Relaxed structures from a DFT study of an adlayer of atomic P on Ni-terminated δ-Ni2Si(100) (axes b < a < c)

They can include metastable forms and reference structures, such as a clean host or a free molecule. Learned potentials proposed many of the starting structures, and made any amorphous part.

A slab (Ni48P20Si24), relaxed in rev-vdW-DF2 with the first 32 atoms held:
92
Lattice="10.2355 0 0 -0.551 10.2207 0 0 0 22.5" pbc="T T F"
Ni 0.311 1.679 6
Ni 7.85 4.234 6
Ni 5.154 6.789 6
Ni 2.457 9.344 6
Ni 4.737 0.949 6.646
Ni 2.041 3.504 6.646
Ni 9.58 6.059 6.646
Ni 6.883 8.614 6.646
Si 9.008 0.055 6.872
Si 6.311 2.61 6.872
Si 3.615 5.165 6.872
Si 0.918 7.72 6.872
Si 2.542 1.332 7.232
Si -0.155 3.887 7.232
Si 7.384 6.443 7.232
Si 4.687 8.998 7.232
Ni 8.507 2.226 7.459
Ni 5.81 4.782 7.459
Ni 3.114 7.337 7.459
Ni 0.417 9.892 7.459
Ni 6.777 0.401 8.104
Ni 4.081 2.956 8.104
Ni 1.384 5.511 8.104
Ni 8.923 8.067 8.104
Ni 0.762 2.154 8.508
Ni 8.3 4.709 8.508
Ni 5.604 7.264 8.508
Ni 2.907 9.819 8.508
Ni 9.268 0.329 9.154
Ni 6.571 2.884 9.154
Ni 3.874 5.439 9.154
Ni 1.178 7.994 9.154
Si 4.958 1.194 9.261
Si 9.8 6.305 9.261
Si 2.286 3.769 9.403
Si 7.128 8.88 9.403
Si 8.79 2.526 9.73
Si 6.105 5.053 9.701
Si 3.397 7.636 9.73
Si 0.712 10.163 9.701
Ni 2.788 1.629 10.033
Ni 0.102 4.158 10.034
Ni 7.63 6.739 10.033
Ni 4.944 9.268 10.034
Ni 7.241 0.874 10.521
Ni 1.848 5.985 10.521
Ni 4.519 3.486 10.605
Ni 9.361 8.597 10.605
Ni 0.377 1.611 10.978
Ni 5.219 6.722 10.978
Ni 7.954 4.389 11.055
Ni 2.561 9.499 11.055
Ni 4.812 1.166 11.527
Ni 9.654 6.276 11.527
Si 6.435 2.727 11.708
Si 1.042 7.837 11.708
Si 8.936 0.017 11.82
Ni 1.91 3.496 11.761
Si 3.543 5.127 11.82
Ni 6.753 8.606 11.761
Ni 8.669 2.303 12.243
Ni 3.276 7.414 12.243
Ni 5.839 4.776 12.44
Ni 0.446 9.886 12.44
Si 2.767 1.297 12.478
Si 9.948 4.262 12.497
Si 7.609 6.408 12.478
Si 4.555 9.373 12.497
Ni 6.848 0.742 12.971
Ni 1.455 5.853 12.971
P 0.208 1.561 13.37
P 5.05 6.671 13.37
Ni 3.759 3.409 13.493
Ni 8.602 8.52 13.493
P 1.583 3.34 14.021
P 6.426 8.451 14.021
P 7.783 2.51 14.244
P 2.39 7.621 14.244
P 6.143 3.995 14.557
P 0.75 9.105 14.557
P 9.321 4.278 14.819
P 3.928 9.388 14.819
P 9.492 0.156 14.893
P 2.846 0.616 14.869
P 4.098 5.266 14.892
P 7.688 5.727 14.869
P 6.044 0.831 14.996
P 0.65 5.941 14.996
P 4.713 2.55 15.494
P 9.555 7.661 15.495
P 7.983 1.308 16.117
P 2.59 6.417 16.117

A slab (Ni48P20Si24), relaxed in rev-vdW-DF2 with the first 32 atoms held:
92
Lattice="10.2355 0 0 -0.551 10.2207 0 0 0 22.5" pbc="T T F"
Ni 0.311 1.679 6
Ni 7.85 4.234 6
Ni 5.154 6.789 6
Ni 2.457 9.344 6
Ni 4.737 0.949 6.646
Ni 2.041 3.504 6.646
Ni 9.58 6.059 6.646
Ni 6.883 8.614 6.646
Si 9.008 0.055 6.872
Si 6.311 2.61 6.872
Si 3.615 5.165 6.872
Si 0.918 7.72 6.872
Si 2.542 1.332 7.232
Si -0.155 3.887 7.232
Si 7.384 6.443 7.232
Si 4.687 8.998 7.232
Ni 8.507 2.226 7.459
Ni 5.81 4.782 7.459
Ni 3.114 7.337 7.459
Ni 0.417 9.892 7.459
Ni 6.777 0.401 8.104
Ni 4.081 2.956 8.104
Ni 1.384 5.511 8.104
Ni 8.923 8.067 8.104
Ni 0.762 2.154 8.508
Ni 8.3 4.709 8.508
Ni 5.604 7.264 8.508
Ni 2.907 9.819 8.508
Ni 9.268 0.329 9.154
Ni 6.571 2.884 9.154
Ni 3.874 5.439 9.154
Ni 1.178 7.994 9.154
Si 4.958 1.194 9.261
Si 9.8 6.305 9.262
Si 2.285 3.769 9.405
Si 7.128 8.88 9.404
Si 8.789 2.526 9.73
Si 6.104 5.053 9.701
Si 3.396 7.636 9.731
Si 0.711 10.163 9.701
Ni 2.788 1.629 10.033
Ni 0.101 4.158 10.036
Ni 7.63 6.739 10.033
Ni 4.943 9.268 10.034
Ni 7.241 0.874 10.521
Ni 1.848 5.984 10.522
Ni 4.518 3.486 10.605
Ni 9.36 8.596 10.604
Ni 0.375 1.611 10.977
Ni 5.218 6.721 10.978
Ni 7.952 4.389 11.056
Ni 2.56 9.499 11.056
Ni 4.812 1.164 11.527
Ni 9.653 6.275 11.527
Si 6.435 2.726 11.707
Si 1.042 7.837 11.706
Si 8.935 0.016 11.821
Ni 1.912 3.492 11.763
Si 3.542 5.126 11.822
Ni 6.753 8.604 11.761
Ni 8.668 2.303 12.243
Ni 3.275 7.413 12.243
Ni 5.837 4.774 12.441
Ni 0.444 9.885 12.439
Si 2.766 1.297 12.476
Si 9.947 4.262 12.498
Si 7.607 6.408 12.477
Si 4.553 9.372 12.499
Ni 6.847 0.741 12.97
Ni 1.453 5.852 12.971
P 0.206 1.56 13.371
P 5.049 6.672 13.371
Ni 3.754 3.415 13.5
Ni 8.599 8.521 13.495
P 1.578 3.342 14.023
P 6.422 8.453 14.022
P 7.782 2.511 14.245
P 2.388 7.621 14.244
P 6.142 3.995 14.559
P 0.748 9.105 14.556
P 9.317 4.278 14.819
P 3.925 9.389 14.822
P 9.49 0.156 14.895
P 2.843 0.618 14.866
P 4.097 5.269 14.897
P 7.686 5.729 14.867
P 6.04 0.835 14.994
P 0.649 5.942 14.997
P 4.71 2.554 15.497
P 9.553 7.661 15.494
P 7.978 1.304 16.117
P 2.587 6.418 16.118

A slab (Ni48P20Si24), relaxed in rev-vdW-DF2 with the first 32 atoms held:
92
Lattice="10.2355 0 0 -0.551 10.2207 0 0 0 22.5" pbc="T T F"
Ni 0.311 1.679 6
Ni 7.85 4.234 6
Ni 5.154 6.789 6
Ni 2.457 9.344 6
Ni 4.737 0.949 6.646
Ni 2.041 3.504 6.646
Ni 9.58 6.059 6.646
Ni 6.883 8.614 6.646
Si 9.008 0.055 6.872
Si 6.311 2.61 6.872
Si 3.615 5.165 6.872
Si 0.918 7.72 6.872
Si 2.542 1.332 7.232
Si -0.155 3.887 7.232
Si 7.384 6.443 7.232
Si 4.687 8.998 7.232
Ni 8.507 2.226 7.459
Ni 5.81 4.782 7.459
Ni 3.114 7.337 7.459
Ni 0.417 9.892 7.459
Ni 6.777 0.401 8.104
Ni 4.081 2.956 8.104
Ni 1.384 5.511 8.104
Ni 8.923 8.067 8.104
Ni 0.762 2.154 8.508
Ni 8.3 4.709 8.508
Ni 5.604 7.264 8.508
Ni 2.907 9.819 8.508
Ni 9.268 0.329 9.154
Ni 6.571 2.884 9.154
Ni 3.874 5.439 9.154
Ni 1.178 7.994 9.154
Si 2.291 3.771 9.315
Si 9.813 6.308 9.329
Si 4.97 1.214 9.385
Si 7.127 8.832 9.38
Si 8.764 2.508 9.711
Si 0.678 10.15 9.734
Si 6.025 5.033 9.775
Si 3.365 7.584 9.762
Ni 4.942 9.26 9.933
Ni 2.793 1.571 9.973
Ni 0.098 4.18 9.954
Ni 7.59 6.641 10.063
Ni 9.384 8.441 10.447
Ni 7.14 0.842 10.607
Ni 4.398 3.557 10.691
Ni 1.875 5.977 10.684
Ni 0.31 1.709 10.994
Ni 8.024 4.281 11.042
Ni 2.533 9.432 11.039
Ni 5.223 6.92 11.054
Si 9.05 0.034 11.419
Ni 1.92 3.378 11.516
Si 6.277 2.693 11.563
Ni 9.651 6.21 11.651
Ni 4.754 0.992 11.762
Si 0.981 7.874 11.768
Ni 7.025 8.512 11.786
Si 4.765 9.052 12.204
Si 2.481 1.241 12.271
Si 3.228 4.962 12.272
Si -0.025 4.103 12.377
Ni 8.517 2.181 12.474
Si 7.532 6.343 12.452
Ni 3.168 7.416 12.451
Ni 9.292 8.65 12.925
P 7.375 3.907 13.218
Ni 5.103 3.938 13.282
P 4.935 6.188 13.288
P 10.06 0.728 13.397
Ni 1.51 9.379 13.502
P 4.457 1.916 13.795
Ni 2.604 3.214 13.891
P 7.203 9.139 13.948
Ni 5.963 0.193 13.966
Ni -0.193 5.712 14.17
P 1.69 1.19 14.549
P 8.142 1.089 14.555
P 2.002 5.292 14.625
P 3.009 8.276 14.675
P 7.618 6.016 14.888
P -0.414 7.814 14.87
P 9.943 3.598 15.196
P 6.316 4.148 15.178
P 3.867 6.309 15.327
P 4.861 1.225 15.838
P 1.184 8.934 15.831
P 4.64 9.315 15.765
P 7.724 8.086 15.855
P 1.819 3.676 16.029
P 9.249 5.356 16.272
